Relaxed structures: amorphous SiO2/HfO2 with an oxide layer of 75% Mg and 25% Sm

Each slab has the added oxide between SiO2 below and HfO2 above. Learned potentials melted, quenched and relaxed it. DFT then relaxed only its middle, for up to 12 steps.

A slab (Hf24Mg6O105Si24Sm2), relaxed in r2SCAN:
161
Lattice="10.5 0 0 0 10.5 0 0 0 29" pbc="T T F"
O 4.485 0.013 5.17
O 4.401 7.62 5.233
O 4.502 2.638 5.717
O 2.312 8.982 5.81
Si 3.951 9.093 5.769
O 3.802 5.15 5.912
Si 5.057 1.201 6.167
O 6.688 1.162 6.332
O 2.048 3.235 6.545
Si 4.222 6.594 6.514
Si 3.596 3.694 6.561
O 0.42 6.954 6.947
Si 1.615 8.083 7.02
O 8.996 0.065 7.219
O 10.227 4.294 7.17
O 4.698 9.013 7.233
O 5.656 6.439 7.256
O 8.428 6.353 7.446
O 2.917 7.122 7.428
Si 7.608 0.792 7.648
Si 0.862 3.185 7.645
O 4.47 0.941 7.685
Si 9.959 5.845 7.686
O 0.477 1.61 7.828
O 0.916 9.347 7.821
Si 10.395 0.1 8.082
O 4.059 3.789 8.108
Si 6.963 6.134 8.148
O 6.933 4.547 8.439
Si 5.059 10.08 8.381
O 8.03 2.126 8.52
O 6.671 10.283 8.547
Si 5.446 3.954 9.049
O 1.39 3.783 9.072
O 10.21 6.236 9.253
O 6.984 7.243 9.316
O 9.874 10.381 9.653
O 6.006 2.639 9.811
O 9.538 3.066 9.934
O 4.618 9.86 9.908
Si 7.945 2.622 10.087
O 5.074 5.162 10.086
Si 0.458 3.557 10.399
Si 7.368 7.535 10.818
Mg 5.61 1.061 10.949
O 7.849 1.126 10.893
Si 10.244 6.364 10.854
Si 8.915 10.38 10.966
O 7.895 9.037 11.133
O 7.699 3.744 11.312
O 0.309 4.915 11.28
O 8.646 6.647 11.361
O 1.015 2.505 11.501
Si 5.085 5.729 11.595
O 5.975 7.148 11.649
O 0.623 7.425 11.673
Mg 4.165 8.984 11.723
O 4.135 2.155 12.064
O 3.566 5.795 12.087
O 2.79 10.361 12.126
O 9.772 10.301 12.332
O 5.696 4.619 12.634
O 5.309 10.435 12.569
Si 7.108 3.73 12.823
Si 3.888 0.779 12.875
Mg 3.856 3.801 13.036
Mg 1.129 10.246 12.957
Si 0.986 2.958 13.062
O 1.917 4.231 13.307
Hf 1.96 6.447 13.319
O 6.937 2.269 13.392
O 3.404 8.034 13.37
Sm 9.178 8.075 13.422
O 9.978 3.326 13.644
O 10.32 6.011 13.806
O 1.343 1.609 13.898
O 7.909 4.776 13.851
O 0.771 8.633 14.157
Mg 6.158 0.657 14.385
Si 9.484 4.755 14.368
O 3.879 0.855 14.489
O 8.04 9.898 14.546
O 3.924 3.529 14.903
Sm 9.256 1.346 14.979
O 7.688 7.426 15.031
O 2.672 6.234 15.105
Hf 4.016 8.077 15.306
O 5.721 9.257 15.295
O 5.1 6.509 15.537
Hf 2.586 2.145 15.739
Si 7.296 8.897 15.66
Si 0.643 8.668 15.811
Mg 6.899 5.805 15.917
O 7.385 1.785 15.967
O 9.462 4.614 15.958
O 10.462 10.1 16.153
Hf 3.933 4.953 16.311
O 10.145 7.512 16.293
O 0.428 2.178 16.381
O 2.15 8.384 16.372
O 2.139 3.988 16.695
O 5.872 4.329 16.698
O 2.321 0.471 16.888
O 4.227 1.986 16.979
O 7.858 9.067 17.17
Hf 6.146 2.478 17.339
O 5.974 0.317 17.611
Hf 0.258 4.008 17.589
O 4.332 8.557 17.567
O 7.113 6.595 17.788
Hf 4.044 0.104 17.906
Hf 0.534 0.638 17.94
Hf 9.114 7.047 17.965
O 3.914 5.959 18.238
Hf 2.458 7.67 18.396
O 10.062 2.418 18.644
O 0.886 6.541 18.585
O 9.392 5.21 18.651
O 1.254 9.195 18.873
Hf 7.415 10.452 18.936
O 7.123 2.104 19.037
Hf 5.581 7.171 18.951
O 9.422 10.373 19.04
O 4.593 3.125 19.333
O 1.497 4.03 19.262
O 1.703 1.119 19.526
O 6.787 8.687 19.715
O 4.242 0.22 19.798
O 9.414 7.745 19.846
O 3.709 7.866 20.05
Hf 0.5 2.578 20.434
Hf 3.223 4.207 20.376
Hf 0.202 6.045 20.589
Hf 5.905 2.52 20.749
O 6.33 6.4 20.665
Hf 0.057 9.513 20.707
O 6.712 0.488 20.887
O 2.168 5.858 21.032
Hf 3.071 0.767 21.267
O 10.261 4.192 21.313
Hf 7.933 7.81 21.348
O 10.22 1.024 21.41
O 2.319 2.695 21.439
O 4.953 4.319 21.541
O 7.741 2.898 21.605
O 1.786 9.822 21.57
O 0.699 7.733 21.818
Hf 2.79 7.891 21.822
O 8.876 9.489 21.966
O 4.787 1.51 22.091
O 8.997 6.232 22.055
Hf 8.509 1.148 22.525
O 3.907 9.623 22.523
Hf 5.827 10.075 22.504
Hf 5.595 6.032 22.564
Hf 8.633 4.275 22.739
O 6.393 8.103 22.674
O 3.84 6.763 23.066
O 6.979 5.033 23.538
O 9.232 2.619 23.644
O 7.067 0.456 23.695

A slab (Hf24Mg6O105Si24Sm2), relaxed in r2SCAN:
161
Lattice="10.5 0 0 0 10.5 0 0 0 28" pbc="T T F"
O 0.985 2.749 5.14
O 1.237 5.369 5.266
O 4.037 5.784 5.337
O 2.121 0.061 5.514
O 10.129 0.573 5.514
O 2.299 7.861 5.491
O 9.185 4.072 5.722
Si 1.067 1.28 5.849
Si 0.334 4.105 5.837
O 6.572 4.59 5.825
Si 2.515 6.272 5.814
O 8.583 8.67 5.819
O 7.373 2.01 5.902
O 6.233 7.219 5.885
Si 5.492 5.781 6.151
Si 7.741 3.559 6.353
Si 1.964 9.177 6.389
Si 9.562 9.841 6.427
O 6.373 9.893 6.358
Si 7.108 8.425 6.518
Si 7.122 0.737 6.917
O 0.416 9.106 6.939
O 8.574 0.166 7.444
O 1.441 1.63 7.418
O 0.587 4.054 7.437
O 2.531 6.176 7.432
O 5.068 5.57 7.712
O 2.905 9.26 7.715
O 7.752 3.458 8.009
O 3.155 3.699 7.982
O 7.347 8.009 8.077
O 6.284 1.317 8.173
Si 1.657 3.068 8.154
Si 3.575 5.255 8.266
Si 6.651 2.694 8.987
Si 2.819 9.379 9.341
O 5.429 3.605 9.452
Si 7.901 8.455 9.516
O 1.494 2.742 9.72
O 3.298 5.573 9.827
O 9.28 9.25 9.751
O 3.702 8.169 9.94
O 1.319 9.251 9.934
O 3.476 0.203 10.071
O 6.733 9.382 10.216
O 7.105 2.065 10.431
O 8.018 7.056 10.354
Si 3.875 6.782 10.704
Si 0.002 9.664 10.771
O 10.449 0.828 10.929
O 9.673 3.259 10.941
O 5.459 6.536 10.854
Si 0.541 2.431 10.97
Mg 5.458 2.881 11.192
Mg 8.55 1.611 11.519
Si 6.912 6.724 11.461
Si 3.662 0.407 11.675
Si 6.518 9.556 11.794
O 4.029 1.927 12.125
O 3.169 6.79 12.157
O 10.28 9.004 12.233
O 5.051 10.107 12.218
O 7.327 5.41 12.299
O 1.23 2.853 12.387
O 6.861 8.067 12.445
O 2.501 10.353 12.594
O 7.533 10.489 12.624
Mg 9.915 3.882 12.785
O 6.212 3.119 13.023
O 9.068 2.227 13.271
Si 6.395 4.657 13.424
O 4.946 5.351 13.421
Mg 2.832 2.993 13.471
Si 3.547 6.155 13.613
Mg 8.68 8.945 13.568
O 2.479 4.995 14.017
O 9.656 5.283 14.128
Sm 5.798 1.243 14.17
Sm 1.247 9.49 14.153
O 9.701 10.412 14.547
O 3.689 7.403 14.628
Si 9.301 1.492 14.664
O 7.161 4.839 14.812
O 8.01 7.45 14.869
O 3.984 2.287 15.025
Mg 0.892 5.614 14.954
Si 8.432 5.866 15.002
O 0.62 7.556 15.033
O 7.754 1.642 15.299
O 10.447 2.329 15.478
O 5.899 8.967 16.525
O 2.26 9.249 16.451
O 8.509 5.81 16.632
Hf 4.077 7.946 16.558
O 5.68 0.972 16.787
O 0.541 5.486 16.864
Hf 4.056 2.294 17.047
O 5.561 6.479 16.983
Hf 0.786 7.669 17.034
Hf 7.384 7.621 17.052
O 9.21 0.778 17.249
O 2.164 1.473 17.157
O 2.615 6.773 17.216
O 9.316 8.314 17.23
Hf 7.466 2.048 17.286
Hf 0.238 2.239 17.491
O 3.5 4.082 17.583
O 8.891 3.349 17.747
O 5.962 3.388 17.654
Hf 9.492 5.155 18.349
O 3.999 9.067 18.38
Hf 5.714 10.143 18.425
Hf 2.312 10.312 18.411
Hf 2.162 5.233 18.483
Hf 5.619 5.18 18.48
O 0.745 9.06 18.587
Hf 9.343 9.858 18.601
O 0.675 3.791 18.692
O 7.381 8.948 18.656
O 4.062 1.096 18.894
O 7.482 6.109 18.862
O 0.465 0.948 19.04
O 7.312 1.026 18.988
O 0.453 6.486 19.029
O 3.987 6.105 19.133
O 2.228 5.089 20.633
O 5.738 5.094 20.629
O 9.235 5.093 20.635
O 2.231 10.337 20.631
O 5.739 10.341 20.629
O 9.241 10.34 20.625
O 2.233 2.361 20.831
O 5.736 2.365 20.821
O 9.234 2.368 20.823
O 2.243 7.614 20.828
O 5.743 7.617 20.82
O 9.246 7.615 20.828
Hf 0.482 1.247 21.114
Hf 3.986 1.25 21.116
Hf 7.487 1.249 21.11
Hf 0.492 6.498 21.121
Hf 3.992 6.501 21.115
Hf 7.492 6.5 21.115
Hf 2.234 3.833 22.216
Hf 5.737 3.835 22.21
Hf 9.235 3.833 22.216
Hf 2.244 9.083 22.216
Hf 5.745 9.083 22.211
Hf 9.245 9.086 22.212
O 0.48 2.681 22.643
O 3.988 2.685 22.641
O 7.484 2.684 22.639
O 0.486 5.122 22.593
O 3.985 5.125 22.582
O 7.483 5.126 22.588
O 0.497 7.93 22.648
O 3.998 7.933 22.643
O 7.492 7.933 22.641
O 0.487 10.372 22.586
O 3.989 10.374 22.584
O 7.496 10.374 22.58

A slab (Hf24Mg6O105Si24Sm2), relaxed in r2SCAN:
161
Lattice="10.5 0 0 0 10.5 0 0 0 28" pbc="T T F"
O 5.09 1.649 5.129
O 2.459 2.173 5.144
O 3.092 10.142 5.111
O 7.808 2.2 5.394
O 2.63 7.328 5.418
Si 3.602 1.123 5.614
O 10.441 2.784 5.709
O 6.095 4.151 5.655
Si 6.279 2.517 5.846
O 2.141 4.635 5.802
O 9.418 0.23 5.872
O 0.182 6.115 5.864
Si 1.507 3.139 6.041
Si 3.26 8.761 5.962
Si 9.194 1.832 6.17
Si 1.749 6.162 6.194
O 4.846 8.746 6.185
O 8.343 5.433 6.301
O 9.32 8.074 6.428
Si 6.777 5.261 6.646
O 6.265 6.781 6.601
O 7.219 9.412 6.724
Si 9.443 6.507 6.8
Si 8.832 9.543 6.825
Si 6.088 8.315 7.091
O 3.617 1.126 7.245
O 6.202 2.205 7.444
O 2.619 8.9 7.439
O 1.699 2.822 7.636
O 8.988 1.961 7.795
O 1.749 6.509 7.802
O 6.53 4.688 8.146
Si 3.077 2.262 8.272
O 9.324 9.931 8.323
O 4.138 3.494 8.372
O 9.465 6.393 8.432
Si 5.746 3.326 8.523
Si 2.61 7.685 8.514
O 5.972 8.357 8.724
O 3.969 6.852 8.828
Si 8.918 0.861 8.97
O 7.415 0.646 9.498
O 2.533 1.671 9.676
Si 5.202 7.389 9.773
O 4.808 0.751 9.906
O 2.182 8.492 9.851
O 6.271 2.933 10.037
O 9.855 1.451 10.109
Si 9.643 6.462 10.081
Si 6.271 1.193 10.464
Mg 7.089 4.744 10.603
O 9.127 7.93 10.649
O 5.825 6.206 10.658
O 0.695 6.404 10.653
Si 3.502 1.107 10.828
O 8.87 5.242 10.758
O 4.633 8.386 10.958
Si 3.059 8.713 11.189
O 2.902 10.276 11.619
Si 9.781 1.361 11.723
O 3.84 2.235 11.888
O 6.343 0.773 11.95
O 9.506 10.271 11.991
Si 9.345 8.674 12.09
Si 1.155 6.771 12.181
O 2.694 7.436 12.158
O 0.653 1.933 12.319
O 8.643 2.332 12.379
Mg 4.761 6.435 12.547
O 0.302 8.112 12.705
O 4.002 4.731 12.841
Si 4.146 3.197 13.177
O 0.997 5.611 13.219
O 8.247 8.242 13.16
Mg 7.1 1.657 13.391
Sm 10.038 3.952 13.436
O 5.754 3.077 13.643
Sm 1.609 0.86 14.069
O 8.266 5.207 14.083
O 5.997 6.458 14.074
O 3.231 2.542 14.339
O 2.554 9.223 14.458
Hf 7.98 7.08 14.743
O 7.605 0.524 14.87
Hf 6.273 4.621 14.937
Mg 0.679 8.498 14.925
O 10.498 2.464 15.015
O 10.344 10.312 14.973
O 9.781 7.396 15.805
O 7.584 3.319 15.865
Hf 9.351 1.253 16.02
O 6.998 8.591 15.996
Si 6.839 10.21 16.026
Mg 3.168 2.768 16.245
Hf 3.452 9.265 16.19
O 5.225 10.496 16.24
O 2.366 0.606 16.355
O 4.963 4.131 16.426
O 7.179 5.969 16.443
O 1.781 3.952 16.824
O 1.927 7.932 16.799
O 4.599 7.727 17.243
O 7.465 0.442 17.353
O 10.219 0.285 17.57
Hf 7.855 4.148 17.627
O 9.38 2.862 17.672
Hf 10.248 7.333 17.811
Hf 6.559 7.461 17.846
O 9.415 5.435 17.854
O 3.889 2.134 18.063
Hf 1.623 0.405 18.216
Hf 0.515 4.019 18.182
O 8.541 8.209 18.246
Hf 5.274 0.619 18.345
O 3.501 9.837 18.296
Hf 4.695 4.017 18.414
Hf 2.932 7.399 18.544
O 3.632 5.605 18.734
Mg 8.723 10.202 18.737
O 6.332 2.48 18.8
O 6.421 5.5 18.78
O 1.157 6.06 18.798
O 1.23 2.226 18.928
O 1.084 8.971 18.908
O 6.228 9.289 18.891
O 4.966 0.471 20.5
O 10.217 0.476 20.488
O 4.962 3.966 20.502
O 10.212 3.972 20.488
O 4.963 7.462 20.501
O 10.214 7.473 20.49
O 2.246 0.471 20.683
O 7.495 0.469 20.693
O 2.242 3.975 20.686
O 7.489 3.966 20.701
O 2.244 7.473 20.685
O 7.492 7.468 20.696
Hf 1.129 2.222 20.967
Hf 6.378 2.216 20.988
Hf 1.128 5.723 20.969
Hf 6.378 5.717 20.988
Hf 1.129 9.223 20.969
Hf 6.381 9.218 20.983
Hf 3.712 0.469 22.08
Hf 8.97 0.47 22.078
Hf 3.711 3.97 22.082
Hf 8.97 3.967 22.08
Hf 3.711 7.469 22.082
Hf 8.968 7.469 22.079
O 10.265 2.222 22.445
O 10.264 5.72 22.446
O 10.263 9.225 22.444
O 2.565 2.222 22.496
O 5.008 2.216 22.46
O 7.822 2.216 22.513
O 2.565 5.723 22.501
O 5.008 5.715 22.46
O 7.823 5.72 22.51
O 2.564 9.221 22.504
O 5.007 9.219 22.451
O 7.822 9.221 22.51

A slab (Hf24Mg6O105Si24Sm2), relaxed in r2SCAN:
161
Lattice="10.5 0 0 0 10.5 0 0 0 28" pbc="T T F"
O 4.387 8.602 5.073
O 2.157 7.042 5.213
O 7.006 9.18 5.238
O 1.742 9.541 5.291
O 4.971 0.527 5.484
O 9.665 8.575 5.501
Si 2.89 8.423 5.649
Si 5.517 9.542 5.79
O 5.868 2.868 5.928
O 10.315 5.756 5.893
O 10.125 0.453 6.021
O 2.182 4.626 5.953
O 7.888 6.806 5.997
O 8.047 4.34 6.097
Si 8.16 8.385 6.072
Si 0.329 9.527 6.111
O 3.144 2.26 6.236
Si 1.388 6 6.191
Si 4.702 1.822 6.395
O 0.4 2.81 6.412
Si 8.85 5.644 6.562
Si 1.938 3.24 6.716
Si 7.188 3.207 6.819
Si 9.874 1.693 6.993
O 8.286 2.009 6.975
O 3.113 8.473 7.266
O 5.635 9.435 7.403
O 0.643 9.047 7.649
O 1.496 6.551 7.722
O 8.072 8.752 7.666
O 4.987 1.571 7.987
O 8.966 5.626 8.185
Si 1.843 8.073 8.19
O 1.97 3.516 8.301
O 6.578 3.609 8.289
O 10.328 1.296 8.477
Si 6.776 9.222 8.53
Si 5.524 2.653 9.103
O 6.931 0.156 9.226
O 4.166 3.271 9.691
Si 2.664 3.853 9.713
Si 9.076 5.752 9.782
O 1.764 8.196 9.799
O 6.73 8.221 9.78
O 1.928 0.635 9.94
Si 0.357 0.758 9.884
O 2.866 5.395 10.131
O 9.868 7.117 10.169
O 10.13 9.813 10.188
O 9.849 4.474 10.414
O 6.306 2.2 10.496
O 7.603 5.823 10.453
O 5.035 6.585 10.496
Si 0.282 8.389 10.497
Si 6.434 0.541 10.724
Si 6.538 7.013 10.816
O 1.726 3.317 10.935
O 10.188 1.815 10.983
O 5.024 0.042 11.239
Mg 3.142 0.177 11.296
Si 0.127 3.359 11.292
Si 3.918 5.786 11.338
O 7.704 0.072 11.632
O 0.528 8.384 12.125
O 4.681 4.596 12.154
O 6.717 7.356 12.391
O 3.165 6.596 12.484
Mg 6.385 3.656 12.551
O 1.834 0.172 12.792
O 10.482 3.527 12.893
Si 8.296 0.647 13
O 7.821 2.218 13.08
O 9.884 0.184 13.316
Mg 1.537 7.046 13.314
Si 0.708 9.618 13.272
Mg 0.845 1.816 13.495
O 7.504 5.093 13.574
Si 6.891 6.58 13.848
O 7.461 0.085 14.267
O 5.462 3.126 14.311
Mg 9.215 4.2 14.355
Sm 3.907 4.984 14.402
O 1.087 8.662 14.494
O 1.879 5.832 14.725
O 5.46 6.632 14.682
O 7.832 7.551 14.772
Hf 6.804 1.969 15.046
O 1.627 2.058 15.162
Mg 6.64 9.209 15.263
O 8.746 2.491 15.475
O 9.672 5.592 15.695
O 5.733 0.567 16.073
Sm 1.675 7.117 16.437
Hf 8.57 6.781 16.632
O 3.676 5.68 16.773
O 6.799 5.627 16.908
Hf 1.699 2.069 17.03
O 3.509 3.132 17.049
O 3.655 8.322 16.951
O 6.756 8.334 16.997
O 6.811 2.734 17.149
O 10.104 8.118 17.055
O 0.038 3.329 17.191
Hf 5.183 6.887 17.282
Hf 8.992 1.998 17.383
O 3.072 0.639 17.614
O 0.202 0.734 17.626
Hf 4.92 1.694 17.561
O 8.308 0.192 18.014
O 1.593 5.706 18.389
Hf 6.897 4.392 18.527
Hf 3.374 4.532 18.535
O 8.763 5.593 18.453
Hf 10.208 9.453 18.504
Hf 3.494 9.457 18.571
Hf 10.493 4.591 18.706
Hf 6.88 9.471 18.658
O 5.27 0.222 18.84
O 5.172 5.572 18.851
O 1.606 8.736 18.955
O 5.148 3.082 19.096
O 8.64 3.084 19.07
O 1.742 3.17 19.093
O 5.152 8.186 19.069
O 8.573 8.39 19.171
O 3.396 4.28 20.741
O 6.898 4.277 20.74
O 10.396 4.279 20.74
O 3.403 9.525 20.736
O 6.897 9.529 20.739
O 10.404 9.53 20.735
O 3.399 1.752 20.927
O 6.894 1.751 20.931
O 10.396 1.754 20.933
O 3.397 7 20.937
O 6.901 6.999 20.928
O 10.393 7.003 20.934
Hf 1.647 2.869 21.22
Hf 5.146 2.871 21.222
Hf 8.645 2.869 21.222
Hf 1.646 8.117 21.219
Hf 5.15 8.117 21.22
Hf 8.646 8.119 21.219
Hf 3.399 0.281 22.318
Hf 6.896 0.283 22.322
Hf 10.398 0.281 22.32
Hf 3.394 5.531 22.327
Hf 6.897 5.533 22.324
Hf 10.392 5.531 22.325
O 1.651 1.427 22.743
O 5.144 1.432 22.75
O 8.645 1.432 22.749
O 1.644 4.235 22.695
O 5.144 4.239 22.697
O 8.645 4.239 22.695
O 1.64 6.678 22.749
O 5.149 6.68 22.747
O 1.651 9.486 22.691
O 5.15 9.488 22.693
O 8.651 9.492 22.687
O 8.643 6.683 22.755

A slab (Hf24Mg6O105Si24Sm2), relaxed in r2SCAN:
161
Lattice="10.5 0 0 0 10.5 0 0 0 28" pbc="T T F"
O 1.002 2.716 5.215
O 2.278 7.878 5.237
O 2.104 0.169 5.277
O 9.487 4.816 5.332
O 1.642 5.239 5.343
O 3.65 2.209 5.48
O 10.461 9.365 5.539
Si 2.14 1.703 5.829
Si 0.465 4.179 5.757
Si 1.547 9.244 5.818
O 4.192 6.049 5.922
Si 2.596 6.413 5.941
O 9.032 7.354 5.923
O 7.857 9.764 5.885
O 6.905 5.936 5.98
O 5.622 3.816 6.079
Si 8.516 5.862 6.193
O 6.033 1.217 6.252
Si 4.952 2.414 6.427
Si 9.152 8.893 6.351
Si 5.515 5.344 6.595
Si 6.982 0.121 6.954
O 0.287 3.91 7.347
O 1.738 9.137 7.422
O 2.01 1.713 7.466
O 2.138 6.531 7.497
O 8.753 5.523 7.757
O 6.092 9.52 7.784
O 8.085 0.843 7.937
O 4.447 2.524 7.978
O 9.304 9.105 7.986
O 5.449 5.414 8.23
O 3.814 0.083 8.345
Si 2.284 7.912 8.319
Si 9.769 4.477 8.447
Si 3.244 1.565 8.508
O 3.886 8.082 8.568
Si 4.805 9.402 8.755
Si 8.981 10.385 8.948
O 10.405 0.472 9.514
O 9.097 3.386 9.482
O 0.263 5.3 9.482
O 1.604 7.958 9.742
O 2.424 1.742 9.862
Si 5.394 5.21 9.868
O 7.07 7.733 10.228
O 8.021 10.109 10.246
O 4.707 3.792 10.32
O 5.272 9.522 10.292
O 6.991 5.201 10.382
Si 1.044 1.13 10.466
O 4.605 6.36 10.657
Si 6.802 9.196 10.82
Si 0.126 5.892 10.974
O 9.278 6.809 11.041
Si 9.458 3.178 11.062
Si 7.663 6.506 11.072
O 0.347 2.371 11.219
Sm 3.107 7.738 11.349
O 5.528 1.57 11.553
O 1.657 0.208 11.668
Si 4.703 2.893 11.679
O 9.873 4.581 11.841
O 8.356 2.381 11.928
O 1.366 6.339 11.858
O 3.162 2.479 12.301
O 6.6 9.146 12.423
O 7.35 6.507 12.68
Si 2.694 0.958 12.767
O 5.211 3.924 12.856
Mg 5.655 0.317 12.996
O 3.804 10.437 13.205
Mg 9.085 5.583 13.524
O 4.093 7.638 13.547
Si 8.226 2.262 13.555
O 3.078 5.306 13.895
Hf 6 7.542 13.917
O 1.662 1.337 14.005
O 1.32 8.72 13.968
O 6.894 1.452 14.107
O 8.358 3.748 14.127
O 9.347 1.256 14.204
Si 4.486 4.503 14.167
Sm 1.65 3.63 14.347
O 0.539 5.691 14.563
Hf 2.16 7.066 14.635
Hf 0.359 10.348 14.551
O 5.565 5.566 14.796
O 6.195 9.21 14.989
O 3.899 3.333 15.147
O 8.545 6.18 15.278
O 9.177 9.441 15.288
Mg 7.324 4.663 15.488
Hf 7.561 0.249 15.687
O 3.382 7.359 16.26
O 0.951 3.965 16.449
Hf 10.033 5.606 16.503
O 0.858 7.372 16.525
O 0.799 10.444 16.477
O 5.524 0.375 16.647
Mg 4.757 2.242 16.743
O 5.97 3.839 16.703
O 5.978 7.286 16.654
Hf 4.825 8.974 16.812
Mg 4.939 5.575 16.984
O 7.839 1.614 17.106
Hf 9.853 8.836 17.146
O 8.659 4.324 17.171
O 3.012 2.024 17.649
O 7.996 9.439 17.579
O 9.077 7.073 17.758
O 3.12 9.257 17.94
O 3.229 5.384 17.996
Hf 2.17 7.152 18.099
Hf 1.863 0.42 18.185
Hf 7.21 3.462 18.181
Hf 1.891 3.73 18.173
Hf 7.17 7.379 18.239
Mg 6.757 0.359 18.386
O 0.747 5.592 18.587
O 0.716 2.061 18.733
O 6.266 5.555 18.656
O 5.777 8.942 18.652
O 0.607 9.101 18.703
O 5.817 2.076 18.75
O 1.89 0.308 20.327
O 7.137 0.304 20.315
O 1.894 3.806 20.334
O 7.14 3.811 20.318
O 1.891 7.301 20.327
O 7.139 7.303 20.322
O 4.611 0.297 20.515
O 9.866 0.307 20.517
O 4.616 3.8 20.524
O 9.867 3.803 20.521
O 4.614 7.297 20.521
O 9.865 7.305 20.515
Hf 5.727 2.049 20.799
Hf 0.484 2.055 20.816
Hf 5.733 5.55 20.809
Hf 0.485 5.554 20.812
Hf 5.728 9.049 20.804
Hf 0.482 9.054 20.807
Hf 3.146 0.296 21.912
Hf 8.393 0.304 21.901
Hf 3.149 3.797 21.917
Hf 8.394 3.803 21.904
Hf 3.146 7.295 21.912
Hf 8.397 7.304 21.904
O 1.855 2.049 22.29
O 4.298 2.043 22.334
O 7.102 2.056 22.267
O 9.542 2.052 22.336
O 4.298 5.545 22.339
O 1.854 5.556 22.289
O 7.104 5.555 22.283
O 9.544 5.556 22.33
O 4.297 9.046 22.337
O 1.855 9.053 22.278
O 7.102 9.06 22.273
O 9.543 9.054 22.33

A slab (Hf24Mg6O105Si24Sm2), relaxed in r2SCAN:
161
Lattice="10.5 0 0 0 10.5 0 0 0 28" pbc="T T F"
O 3.56 4.599 5.025
O 1.228 3.155 5.228
O 6.222 5.467 5.28
O 5.62 2.829 5.352
O 1.014 5.761 5.378
O 0.452 0.403 5.623
O 6.392 0.08 5.737
Si 5.069 4.354 5.672
Si 2.032 4.522 5.677
O 8.871 6.285 5.693
O 6.923 8.059 5.801
O 0.21 8.219 5.883
Si 7.275 6.494 6.035
Si 0.953 1.858 6.189
Si 10.4 6.647 6.18
Si 6.131 1.59 6.304
Si 7.186 9.444 6.615
Si 10.399 9.663 6.556
O 8.786 9.761 6.726
O 2.431 1.623 6.799
O 7.603 1.926 6.863
O 10.278 2.245 7.243
O 4.848 4.446 7.279
O 2.263 4.556 7.289
O 5.017 1.381 7.457
O 8.531 4.134 7.619
O 7.056 6.276 7.626
Si 8.781 2.547 7.751
O 0.083 6.417 7.79
Si 3.51 1.493 7.991
O 0.661 9.747 8.001
Si 3.548 4.322 8.248
O 6.623 9.384 8.151
Si 7.683 5.137 8.557
O 3.064 0.186 8.8
O 3.448 2.837 8.895
O 8.579 1.947 9.246
O 1.934 8.031 9.24
Si 1.778 9.69 9.154
Si 0.632 6.881 9.324
O 3.858 5.485 9.375
O 6.915 3.982 9.481
Si 6.177 9.009 9.627
O 8.43 6.005 9.686
O 4.885 8.035 9.694
O 0.841 5.354 9.902
Si 7.899 2.981 10.34
O 7.484 8.294 10.325
O 6.097 10.447 10.338
Si 4.594 6.552 10.384
O 10.292 7.725 10.447
O 0.972 10.498 10.394
Mg 9.277 9.338 10.701
O 1.079 2.842 10.761
O 9.172 3.783 10.911
O 6.087 6.129 10.876
Si 7.617 6.716 10.92
Si 0.246 4.256 11.001
Si 1.366 1.348 11.356
O 7.051 2.139 11.424
Si 6.834 0.532 11.672
O 3.685 6.748 11.693
O 2.898 1.129 11.774
O 8.297 10.402 11.995
O 8.365 6.759 12.283
O 0.338 5.051 12.376
Mg 10.314 7.001 12.472
O 0.311 1.205 12.618
O 5.805 0.141 12.835
Si 3.199 6.665 13.245
Hf 4.023 0.793 13.427
O 1.697 7.344 13.352
O 2.999 5.119 13.711
O 9.71 8.496 13.944
Mg 8.865 10.293 13.934
O 4.429 2.509 14.034
O 2.14 0.507 14.245
Si 0.835 1.469 14.169
Mg 0.957 4.961 14.164
O 4.102 7.596 14.261
O 1.244 3.006 14.404
O 10.251 0.721 15.122
O 10.085 6.132 15.105
Sm 2.106 8.89 15.066
O 7.276 10.336 15.13
Hf 3.312 3.646 15.167
Si 9.243 7.566 15.188
O 4.244 10.056 15.166
Hf 5.863 8.849 15.38
O 7.63 7.49 15.487
O 4.683 4.678 16.117
O 2.025 5.148 16.158
O 10.026 8.197 16.526
O 2.599 2.452 16.71
O 5.273 7.318 16.842
Hf 7.19 0.921 16.941
O 5.414 1.897 16.904
O 8.864 2.068 16.89
O 2.143 7.516 16.96
O 1.73 10.246 16.995
Hf 0.419 6.146 17.111
Mg 7.05 6.248 17.129
Mg 3.666 0.766 17.211
Hf 3.668 5.995 17.185
O 6.005 9.707 17.199
Hf 10.35 0.583 17.39
O 8.951 6.087 17.622
O 8.552 10.085 17.727
O 6.709 4.596 18.12
O 0.52 4.5 18.235
Sm 8.821 3.736 18.433
Hf 2.053 3.18 18.494
Hf 5.384 3.172 18.469
Hf 9.101 8.267 18.489
O 3.637 4.513 18.556
Hf 5.278 8.478 18.601
Hf 1.949 8.823 18.567
O 3.739 9.751 18.575
O 0.374 1.899 18.842
O 7.065 1.943 18.943
O 7.182 7.569 18.898
O 0.149 9.682 18.886
O 3.682 1.933 19.038
O 0.394 7.201 18.951
O 3.735 7.169 18.989
O 1.968 3.115 20.641
O 5.471 3.119 20.639
O 8.962 3.122 20.643
O 1.984 8.364 20.634
O 5.477 8.368 20.634
O 8.97 8.369 20.641
O 1.973 0.589 20.83
O 5.477 0.592 20.829
O 8.975 0.592 20.833
O 1.976 5.837 20.834
O 5.476 5.84 20.837
O 8.976 5.843 20.844
Hf 0.224 1.705 21.124
Hf 3.725 1.706 21.119
Hf 7.224 1.711 21.122
Hf 0.229 6.953 21.124
Hf 3.728 6.955 21.121
Hf 7.225 6.959 21.127
Hf 1.974 4.369 22.227
Hf 5.473 4.369 22.227
Hf 8.972 4.37 22.231
Hf 1.979 9.617 22.219
Hf 5.477 9.62 22.219
Hf 8.976 9.622 22.224
O 0.226 0.264 22.65
O 3.726 0.268 22.644
O 7.228 0.271 22.647
O 0.218 3.073 22.597
O 3.723 3.075 22.594
O 7.217 3.077 22.599
O 0.233 8.323 22.591
O 3.732 8.326 22.592
O 7.222 8.328 22.599
O 0.228 5.515 22.656
O 3.722 5.519 22.652
O 7.223 5.52 22.656
